Relaxed surfaces of FeLiAs (P4/nmm)

Miller indices refer to the conventional cell with roughly a = 3.7 Å, c = 6.0 Å. A slab's termination, or an adsorbate's site, needn't be the most stable one. Unless it was free, the lattice is the bulk crystal's, which may come from another functional.

A (001) slab (8 As, 8 Fe and 8 Li atoms), relaxed in PBEsol:
24
Lattice="5.1862 0 0 0 5.319 0 0 0 24.3835" pbc="T T F"
Li 0 1.33 7.14
Li 2.593 3.989 7.14
As 2.593 1.33 7.709
As 0 3.989 7.709
Fe 1.297 0 9.13
Fe 3.89 0 9.13
Fe 1.297 2.66 9.13
Fe 3.89 2.66 9.13
As 0 1.33 10.535
As 2.593 3.989 10.535
Li 2.593 1.33 11.183
Li 0 3.989 11.183
Li 0 1.33 13.2
Li 2.593 3.989 13.2
As 2.593 1.33 13.849
As 0 3.989 13.849
Fe 1.297 0 15.253
Fe 3.89 0 15.253
Fe 1.297 2.66 15.253
Fe 3.89 2.66 15.253
As 0 1.33 16.675
As 2.593 3.989 16.675
Li 2.593 1.33 17.243
Li 0 3.989 17.243
